Relaxed structures from a DFT study of randomly placed P atoms on Al sites in Al (Fm-3m); 12.0 per 100 lattice sites

They can include metastable forms, forms that only their symmetry keeps from distorting, and reference structures, such as a clean host or a free molecule. Many lattices were held, and may come from another functional. Learned potentials proposed many of the starting structures, and made any amorphous part.

A periodic cell (183 Al and 25 P atoms), relaxed in PBEsol with the lattice free:
208
Lattice="3.9903 -10.0842 9.8915 4.0411 -8.0531 -11.8756 14.2064 6.1183 -0.0306" pbc="T T T"
Al 18.24 -1.925 -11.881
P 8.268 -5.927 -10.16
Al 12.178 -6.072 -10.052
Al 14.322 -3.985 -10.005
Al 16.112 -1.885 -9.989
Al 18.286 -3.952 -9.868
Al 10.473 -3.85 -9.912
Al 6.005 -8.089 -9.839
P 6.338 -10.226 -8.244
P 12.551 -4.173 -8.155
Al 8.069 -4.095 -8.204
Al 8.135 -7.905 -8.055
Al 10.074 -9.993 -7.954
Al 12.125 -8 -7.987
Al 14.224 -6.038 -8.022
Al 10.209 -5.923 -8.016
Al 16.234 -3.973 -7.96
Al 14.085 -2.029 -8.004
Al 3.946 -8.079 -7.928
Al 18.252 -5.959 -7.938
Al 16.19 0.045 -7.901
Al 6.029 -6.182 -7.847
Al 7.863 -9.965 -6.104
Al 8.173 -5.961 -6.087
Al 10.044 -11.972 -5.965
Al 12.106 -10.013 -5.997
Al 10.028 -8.031 -5.977
Al 14.125 -8 -6.002
Al 12.106 -5.964 -6.025
Al 16.123 -6.021 -5.967
Al 18.139 -4.071 -5.992
Al 14.14 -3.99 -5.984
Al 8.018 -2.08 -5.988
Al 12.062 -2.022 -5.989
Al 16.124 -2.017 -5.984
Al 14.143 -0.037 -5.978
P 5.518 -8.334 -5.94
Al 18.162 -7.97 -5.947
Al 5.966 -4.063 -5.897
Al 10.053 -3.979 -5.896
Al 4.084 -6.13 -5.842
P 16.019 1.762 -5.758
P 5.66 -12.183 -5.749
P 10.243 -0.332 -5.36
P 6.634 -5.934 -4.169
Al 18.167 -9.984 -4.07
Al 3.795 -3.877 -4.139
Al 12.073 -12.013 -3.972
Al 16.178 -12.011 -4.043
Al 6.051 -10.13 -4.002
Al 10.12 -10.022 -3.995
Al 14.138 -9.999 -3.982
Al 3.965 -8.193 -3.971
Al 7.995 -8.095 -4.028
Al 12.123 -8.006 -4.013
Al 16.147 -7.981 -3.97
Al 20.257 -7.923 -3.959
Al 10.143 -6.045 -3.994
Al 14.138 -5.998 -4.004
Al 12.1 -3.97 -3.972
Al 16.163 -4.018 -3.98
Al 5.952 -2.033 -3.953
Al 14.159 -2.001 -3.97
Al 16.256 -0.058 -3.951
Al 14.21 2.038 -3.959
Al 10.096 -14.019 -3.87
Al 8.057 -11.944 -3.94
Al 18.117 -5.974 -3.884
Al 12.278 0.028 -3.941
Al 7.962 -3.9 -3.847
Al 10.069 -2.083 -3.601
P 20.159 -10.379 -2.505
Al 4.434 -5.95 -2.52
P 7.879 -1.601 -2.411
Al 14.175 -12.073 -2.108
P 9.612 -4.433 -2.086
P 16.704 -14.21 -1.966
Al 6 -12.077 -1.964
Al 18.132 -12.031 -2.029
Al 12.162 -10.014 -2.008
Al 16.189 -10.003 -2.031
Al 6.029 -8.251 -2.013
Al 18.259 -8.081 -2
Al 10.101 -8.048 -2.012
Al 14.146 -7.993 -1.983
Al 7.929 -6.212 -2.034
Al 12.16 -6.002 -1.991
Al 2.029 -4.076 -1.985
Al 14.187 -4.056 -1.99
Al 3.953 -1.924 -2.001
Al 14.275 0.017 -1.996
Al 12.19 2.063 -1.983
Al 14.23 4.097 -2.005
Al 8.061 -13.993 -1.855
Al 12.204 -14.035 -1.892
Al 10.124 -12.09 -1.901
P 8.498 -10.079 -1.944
P 16.337 -6.316 -1.874
Al 18.19 -4.006 -1.95
Al 12.24 -2.016 -1.942
Al 16.227 -2.046 -1.94
P 10.682 -0.009 -1.921
Al 5.976 0.052 -1.892
Al 10.096 -15.987 -1.78
P 5.676 -3.917 -1.826
P 4.074 -7.371 -0.459
Al 8.374 -0.164 -0.363
P 15.768 -11.703 -0.171
Al 8.104 -3.857 -0.215
Al 6.089 -1.965 -0.057
Al 10.162 1.918 -0.142
Al 7.929 -16.129 -0.02
Al 7.991 -11.979 -0.02
Al 12.142 -12.007 -0.036
Al 6.002 -10.06 0.018
Al 10.17 -10.052 0.046
Al 14.042 -9.955 0.018
Al 18.136 -10.011 0.002
Al 8.051 -8.081 -0.031
Al 12.08 -8.002 0.02
Al 16.138 -8.02 0.027
Al 20.166 -8.05 0.003
Al 10.11 -6.022 -0.036
Al 14.16 -6.008 0.048
Al 18.173 -5.978 -0.012
Al 6.106 -5.932 -0.034
Al 3.956 -3.998 0.007
Al 12.116 -3.998 -0.017
Al 16.163 -4.014 0.022
Al 2.022 -1.987 -0.023
Al 14.186 -2.003 0.027
Al 12.263 0.021 0.004
Al 3.986 0.094 0.03
Al 16.202 0.082 -0.049
Al 6.16 2.121 -0.031
Al 14.188 2.083 -0.044
P 12.467 4.118 0.188
P 10.125 -2.165 0.343
P 9.684 -14.315 0.527
Al 10.06 -12.123 1.911
Al 16.121 -10.096 1.947
Al 6.051 -8.011 1.928
Al 4.017 -6.062 1.92
Al 8.106 -5.957 1.904
Al 6.025 -3.988 1.93
Al 18.227 -3.883 1.908
Al 4.09 -1.94 1.883
Al 8.048 -1.941 1.911
Al 10.132 0.019 1.894
Al 6.108 0.086 1.875
Al 12.163 2.07 1.91
Al 5.992 -12.089 1.969
Al 14.074 -12.086 2.036
Al 8.056 -10.02 1.971
Al 14.139 -8.054 2.044
Al 10.073 -8.013 2.006
Al 18.183 -7.985 1.987
Al 12.134 -5.983 2.009
Al 16.15 -6.002 2.018
Al 1.981 -4.05 1.953
Al 10.101 -4.045 1.997
Al 12.133 -1.981 1.987
Al 16.19 -1.986 2
Al 14.216 0.053 1.979
Al 12.165 -10.043 2.08
Al 14.152 -4.002 2.059
Al 7.829 -14.107 2.155
Al 8.022 -11.977 3.896
Al 16.161 -8.1 3.912
Al 4.048 -8.009 3.94
Al 6.061 -5.984 3.912
Al 18.224 -5.992 3.932
Al 4.038 -4.023 3.906
Al 8.047 -3.939 3.888
Al 10.082 -1.948 3.917
Al 12.163 0.056 3.895
Al 16.24 0.11 3.947
Al 10.071 -10.066 3.953
Al 5.992 -10.032 3.957
Al 8.036 -7.968 3.954
Al 12.089 -7.962 3.957
Al 12.089 -3.988 4.003
Al 16.328 -4.015 4
Al 14.171 -1.943 3.97
Al 10.101 -6.047 4.057
Al 14.093 -5.998 4.126
Al 12.081 -9.95 5.803
Al 5.915 -11.968 5.934
Al 7.955 -10.014 5.932
Al 14.111 -8.136 5.94
Al 6.041 -7.912 5.944
Al 16.218 -6.135 5.882
Al 8.054 -5.937 5.929
Al 10.062 -3.963 5.901
P 14.701 -3.588 5.851
Al 12.073 -1.945 5.897
Al 16.334 -1.758 5.924
Al 4.063 -5.891 5.964
P 4.101 -9.58 6.106
P 9.941 -8.413 6.08
P 12.384 -5.909 6.313
Al 12.021 -7.973 7.792
Al 10.107 -6.029 7.818
Al 16.24 -4.155 7.76
Al 7.995 -7.962 7.928
Al 14.27 -6.017 7.938
Al 5.96 -9.964 7.966
Al 4.03 -7.906 8.051

A periodic cell (183 Al and 25 P atoms), relaxed in PBEsol with the lattice free:
208
Lattice="4.0252 -8.0268 -12.0282 -12.0964 3.9759 -8.0019 8.0697 11.9962 -3.9749" pbc="T T T"
Al -4.034 1.955 -22.012
Al -2.045 3.982 -21.997
Al -0.067 6.074 -21.984
Al -5.987 -2.061 -20.075
Al -4.033 -0.032 -20.038
Al -2.022 1.998 -19.964
Al -4.06 3.982 -20.023
Al -0.036 4.055 -19.984
Al -2.066 6.036 -19.998
Al -0.045 8.015 -19.98
Al 2.069 5.927 -19.802
P 4.319 5.928 -18.152
Al -8.124 -2.123 -18.055
Al -6.071 -0.075 -18.083
Al -4.08 -2.077 -17.994
Al -2.131 -0.133 -18.03
P -0.348 1.646 -17.955
Al -4.072 1.983 -18.028
Al 3.978 1.974 -17.977
Al -2.055 4.006 -18.015
Al 6.074 3.957 -18.03
Al -4.043 6.019 -17.99
Al -0.055 6.042 -18.006
Al 1.973 8.02 -17.991
Al -2.062 8.061 -17.986
Al -0.033 9.998 -17.983
Al -6.034 -4.097 -17.926
Al 1.494 3.618 -17.582
Al 3.967 4.084 -16.176
Al -8.03 -0.011 -16.094
Al 0.027 -0.04 -16.133
Al 3.981 -0.047 -16.053
Al -6.05 1.961 -16.054
Al 1.929 6.015 -16.075
Al 6.058 6.01 -16.067
Al -4.042 -4.052 -15.979
Al -0.012 -4.073 -16.027
Al -2.025 -2.054 -16.02
Al -6.08 -2.014 -16.047
Al 1.979 -1.941 -16.042
Al -4.059 -0.015 -16.026
Al -2.033 2.04 -16.033
Al 5.98 1.971 -16.024
Al -4.064 4.027 -16.01
Al 8.014 3.972 -16.004
P -0.476 4.274 -15.991
Al -2.128 6.125 -15.977
Al 3.992 7.947 -16.045
Al -4.089 8.126 -16.02
Al 1.964 9.967 -15.965
Al -2.079 10.074 -15.985
Al -0.041 8.025 -15.944
P 2.178 2.292 -15.485
Al 0.01 1.927 -14.163
P 9.881 3.635 -14.195
Al 3.989 5.958 -14.161
Al 0.025 -6.074 -14.05
P 4.235 -2.434 -14.068
Al -9.98 0.003 -14.139
Al -2.031 -0.047 -14.112
Al 2.039 -0.004 -14.083
Al 5.995 3.963 -14.08
Al 2.093 -4.152 -14.03
Al -2.006 -4.008 -14.027
P 0.383 -2.336 -13.953
Al -4.051 -2.013 -14.021
Al 5.983 -0.053 -14.012
Al -6.087 -0.03 -14.013
Al -8.054 1.98 -13.996
Al -4.074 2.003 -14.042
Al 7.987 1.954 -14.022
Al -6.058 4.021 -14.01
Al -2.057 4.044 -13.965
Al -4.048 6.026 -13.961
Al 8.052 5.966 -13.985
Al 0.051 6.056 -13.977
Al -6.02 8.015 -13.963
Al 6.141 7.996 -14.045
Al -2.069 8.061 -13.994
Al 4.051 9.897 -14.017
Al -0.034 9.98 -13.969
Al -4.074 10.121 -13.969
Al 4.071 1.99 -13.949
Al 1.987 4.162 -13.913
Al -1.979 11.997 -13.913
P 2.51 7.915 -13.645
P 5.849 5.994 -12.474
Al -0.008 -0.054 -12.212
Al 0.035 -4.066 -12.05
Al 4.048 -4.103 -12.057
Al -2.024 -1.996 -12.066
Al 2.095 -1.975 -12.061
Al -2.107 1.933 -12.12
Al 0.034 3.707 -12.094
Al 2.038 -6.149 -12.015
Al 6.029 -2.011 -12.044
Al -8.077 0.013 -11.98
Al -4.079 -0.024 -12.023
Al 4.029 0.013 -12.019
Al -10.097 1.93 -11.964
Al -6.048 2.013 -12.011
Al 6.053 2.041 -11.989
Al -8.083 3.989 -11.985
Al -4.041 3.979 -11.98
Al 8.052 4.02 -12.041
Al 4.032 4.154 -11.981
Al -6.032 6.006 -11.968
Al -1.996 6.019 -11.993
Al 10.057 6.008 -12.049
Al -4.026 8.045 -11.956
Al -0.102 8.037 -11.97
Al 1.968 9.951 -12.045
Al -1.978 14.02 -11.982
P 2.274 2.385 -11.902
Al 4.251 7.872 -11.862
Al -6.027 10.02 -11.94
Al -2.046 10.043 -11.902
Al 0.024 12.003 -11.945
Al -3.989 12.074 -11.911
Al 1.906 6.144 -11.795
P -0.126 5.372 -10.327
Al 1.889 0.2 -10.188
P -0.403 1.706 -10.247
Al 7.885 6.126 -10.236
P 1.712 8.215 -10.192
Al 2.037 -4.033 -10.083
Al 0.044 -1.981 -10.105
Al 4.03 -1.99 -10.075
Al -2.086 3.878 -10.051
Al 6.004 4.064 -10.051
Al -2.093 -0.104 -10.023
Al -6.028 -0.036 -10.023
Al 6.037 0.014 -9.995
Al 4.035 1.987 -9.995
Al -10.085 3.922 -10.022
Al -5.974 3.915 -9.981
Al -8.012 5.878 -9.965
Al -4.001 5.95 -9.967
Al 1.986 11.948 -9.954
Al 0.021 13.988 -9.975
Al -8.01 2.02 -9.92
Al 3.948 5.988 -9.908
Al -5.982 7.993 -9.907
Al -2.041 7.985 -9.926
Al 3.847 9.827 -9.937
Al -4.02 10.004 -9.878
Al -0.115 10.047 -9.908
Al -2.047 12.089 -9.897
Al 1.873 3.888 -9.84
P -3.954 1.64 -9.653
Al 6.044 8.157 -9.749
P 8.321 7.999 -8.422
P 6.001 10.372 -8.205
P 0.331 -3.764 -8.139
Al 2.156 -1.859 -8.09
Al 0.083 -0.025 -8.063
Al -1.815 2.086 -8.056
Al 0.048 7.884 -8.123
Al -1.969 -2.075 -8.029
Al 2.196 1.804 -7.95
Al -5.967 1.965 -7.961
Al 6.076 2.072 -7.997
Al -3.992 3.889 -7.973
Al 4.076 3.968 -7.964
Al -1.95 5.918 -8.04
Al -6.025 5.969 -8.005
Al 2.008 5.985 -7.964
Al 6.052 6.063 -8.004
Al -4.04 -0.208 -7.935
P 4.274 -0.114 -7.936
P -11.623 4.045 -7.931
Al 4.034 7.992 -7.89
Al 1.971 9.979 -7.921
Al 4.03 11.907 -7.909
Al -0.02 11.999 -7.899
P -8.021 4.129 -7.761
Al -3.944 7.968 -7.826
Al -2.077 10.045 -7.826
P 0.486 3.628 -7.683
Al 7.736 9.568 -6.305
Al -1.968 -0.023 -6.158
P -1.591 8.034 -6.166
Al 0.042 -2.027 -6.125
Al -6.038 3.946 -6.018
Al -2.027 3.968 -5.994
Al -4.043 5.888 -5.992
Al -0.031 5.928 -6.04
P 5.891 7.754 -5.954
Al 2.013 7.986 -5.976
Al 6.094 11.923 -5.969
Al 2.026 -0.032 -5.922
Al -0.009 1.887 -5.948
Al 4.044 1.994 -5.941
Al 2.102 4.011 -5.889
Al 3.998 5.948 -5.944
Al 4.044 9.956 -5.924
P -3.942 1.527 -5.846
P 1.755 2.247 -4.12
Al 0.011 -0.073 -3.988
Al -5.99 1.977 -4.045
Al -2.032 1.986 -4.031
Al -0.082 4.018 -4.019
Al 1.985 6.018 -3.986
Al 4.014 8.012 -3.964
Al 6.11 9.979 -4.046
Al 4.108 4.005 -3.924
Al 2.092 3.877 -2.057
Al 0.014 1.868 -2.027

A periodic cell (183 Al and 25 P atoms), relaxed in PBEsol with the lattice free:
208
Lattice="0.0152 8.0169 12.0014 0.0171 -12.0094 7.9902 16.1055 -0.0065 0.025" pbc="T T T"
Al 4.036 -1.944 2.008
Al 16.1 -1.92 1.955
P 11.739 -1.728 1.999
Al 6.071 -0.023 1.992
Al 14.087 0.025 1.991
Al 2.034 0.063 1.96
Al 9.98 0.101 1.996
P 7.938 -1.857 2.176
Al 12.03 -3.892 3.804
P 0.146 -3.606 3.775
Al 8.057 -3.951 3.943
Al 10.005 -2 3.933
Al 0.039 0.093 3.924
Al 10.048 -5.991 4.017
Al 6.036 -5.938 4.011
Al 4.008 -3.946 4.028
Al 14.178 -1.985 3.98
Al 2.047 -1.898 3.958
Al 8.052 0.02 4.037
Al 12.083 -0.02 3.969
Al 4.051 0.075 4.042
Al 6.046 2.013 4.035
Al 10.061 2.007 4.016
Al 14.039 1.964 4.007
Al 2.016 2.05 3.958
Al 5.988 -1.973 4.068
Al 14.229 -4.115 5.707
Al 1.984 -8.053 5.841
Al 6.034 -8.057 5.889
Al 10.162 -3.973 5.892
Al 1.842 -3.829 5.937
Al 12.186 -2.062 5.923
Al 14.258 -0.062 5.946
Al 10.073 -7.97 6.001
Al 14.216 -7.938 5.96
Al 3.866 -5.955 5.987
Al 12.11 -5.966 5.976
Al 8.005 -5.942 6.013
Al 5.994 -3.987 6.049
Al 8.013 -2.006 6.038
Al 10.093 -0.069 5.967
Al 1.981 0.004 5.95
Al 6.017 0.01 6.048
Al 12.072 1.943 6.016
Al 8.087 1.971 6.034
Al 16.052 2.022 6.029
Al 14.05 3.944 6.028
Al 2.035 3.997 6.001
Al 6.088 3.983 6.013
Al 10.053 3.983 6.01
Al 3.952 -1.971 6.061
Al 4.026 2.031 6.099
P 0.044 -5.418 6.484
P 0.111 -1.625 6.656
P 0.082 -8.482 7.584
P 12.369 -0.089 7.6
P 1.904 1.895 7.65
Al 4.071 -8.037 7.828
P 8.503 -3.76 7.84
Al 6.057 -10.057 7.876
Al 5.985 -6.058 7.917
Al 3.906 -4.123 7.949
Al 12.2 -4.054 7.924
Al 4.056 -11.966 7.976
Al 12.081 -11.991 8.017
Al 2.064 -10.025 7.962
Al 10.07 -9.963 7.973
Al 14.08 -10.015 8.001
Al 8.042 -7.927 8.001
Al 12.11 -7.935 7.998
Al 1.838 -6.285 8.05
Al 14.177 -6.026 8.002
Al 10.046 -5.922 7.975
Al 10.252 -1.92 7.995
Al 8.073 -0.024 8.017
Al 10.097 1.939 8.042
Al 6.051 1.999 8.027
Al 14.037 1.969 8.033
Al 8.089 3.978 8.038
Al 12.043 3.977 8.027
Al 14.118 -2.067 8.072
Al 5.98 -1.994 8.062
Al 3.992 0.023 8.069
Al 16.099 3.904 8.09
Al 0.088 -3.852 8.327
Al 2.096 -1.969 8.253
Al 0.025 0.267 8.317
P 4.27 4.032 8.297
P 6.051 -8.228 9.652
P 2.524 -8.166 9.815
Al 0.035 -9.892 9.904
Al 6.242 -4.149 9.878
P 4.108 -2.508 9.88
Al 2.043 3.968 9.926
Al 4.164 -10.026 10.002
Al 8.01 -9.971 9.996
Al 12.041 -9.982 9.985
Al 10.036 -8.015 9.972
Al 14.051 -7.996 10.013
Al 4.148 -6.164 10.011
P 11.936 -6.227 9.999
Al 10.097 -4.03 9.979
Al 8.069 -2.05 9.976
Al 12.108 -2.084 10.029
Al 10.097 -0.086 10.036
Al 5.995 -0.006 10.049
Al 13.975 -0.033 9.987
Al 4.014 2.015 9.984
Al 8.044 1.979 10.024
Al 12.078 2.006 10.05
Al 6.097 4.001 10.042
Al 10.052 3.984 10.046
Al 14.077 4.012 10.026
Al 4.002 6.039 9.984
Al 8.068 5.992 10.042
Al 12.037 6.016 10.044
Al 16.115 6.006 10.002
Al 16.051 -6.141 10.073
Al 2.097 -4.304 10.101
Al 14.048 -4.096 10.053
Al 2.036 0.075 10.127
Al 16.11 -1.868 10.231
P 8.303 -5.998 10.313
P 16.044 2.21 10.363
Al 6.136 -6.047 11.946
Al 2.157 -2.102 11.908
Al 6.05 -2.045 11.944
Al 16.082 -8.075 12.024
Al 8.061 -8.003 11.993
Al 12.07 -8.012 12.016
Al 14.015 -6.019 12.045
Al 4.133 -4.098 11.976
Al 8.167 -3.951 12
Al 12.081 -3.966 12.031
Al 16.045 -4.018 12.015
Al 8.056 -0.032 11.995
Al 12.178 0.051 12.035
Al 10.081 1.915 11.981
Al 6.041 2.001 12.01
Al 12.054 4.041 12.035
Al 0.041 4.115 12.02
Al 4.065 4.054 12.005
Al 6.059 6.011 11.994
Al 14.074 6.033 11.992
Al 2.054 6.052 11.961
Al 4.064 -8.013 12.065
P 1.549 -6.009 12.069
Al 10.157 -5.959 12.054
Al 4.027 0.006 12.056
Al 2.054 2.099 12.052
Al 14.101 2.077 12.057
Al 8.03 4.003 12.065
P 10.477 -1.759 12.159
P 14.451 -1.635 12.153
Al 0.123 0.217 12.195
Al 9.991 5.946 12.178
P 9.912 3.641 13.791
Al 2.067 -4.138 13.905
Al 6.101 -4.057 13.948
Al 4.095 -6.072 13.995
Al 8.101 -6.015 14.019
Al 14.054 -4.066 14.046
Al 10.095 -4.001 14.031
Al 16.102 -2.173 14.008
Al 4.068 -2.032 13.971
Al 8.066 -2.009 13.968
P 1.851 -0.54 13.998
Al 6.003 -0.032 14.036
Al 10.061 -0.017 14.015
Al 14.091 0.054 14.027
Al 4.028 2.014 14.026
Al 8.008 1.961 14.024
Al 12.057 2.043 14.038
Al 6.029 4.029 14.018
Al 2.068 4.057 13.969
Al 14.009 4.128 13.956
Al 16.024 -6.122 14.054
Al 12.076 -6.01 14.068
Al 12.133 -2.059 14.097
Al 15.986 2.256 14.221
Al 0.047 -4.127 15.924
Al 4.069 -4.032 15.945
Al 0.067 0.06 15.854
Al 2.07 -6.079 15.963
Al 14.067 -6.056 16.036
Al 6.089 -6.05 15.975
Al 10.095 -6.013 16.022
Al 8.097 -4.019 16.014
Al 2.056 -2.144 15.98
Al 6.096 -2.063 15.955
Al 10.089 -2.008 16.01
Al 14.144 -1.971 15.976
Al 8.073 0.018 15.999
Al 12.063 0.018 16.015
P 14 1.77 16.014
Al 1.98 2.012 15.955
P 4.149 0.347 16.099
P 12.209 -3.732 16.349
Al 16.111 -2.107 17.81
Al 6.047 -4.045 17.94
Al 4.014 -1.998 17.902
Al 10.117 -4.01 18.027
Al 14.131 -4.01 17.996
Al 8.097 -1.981 17.999
Al 12.144 -1.88 18.053
P 1.83 -3.902 18.179
Al 8.098 -3.992 19.981
Al 16.097 -3.983 19.994
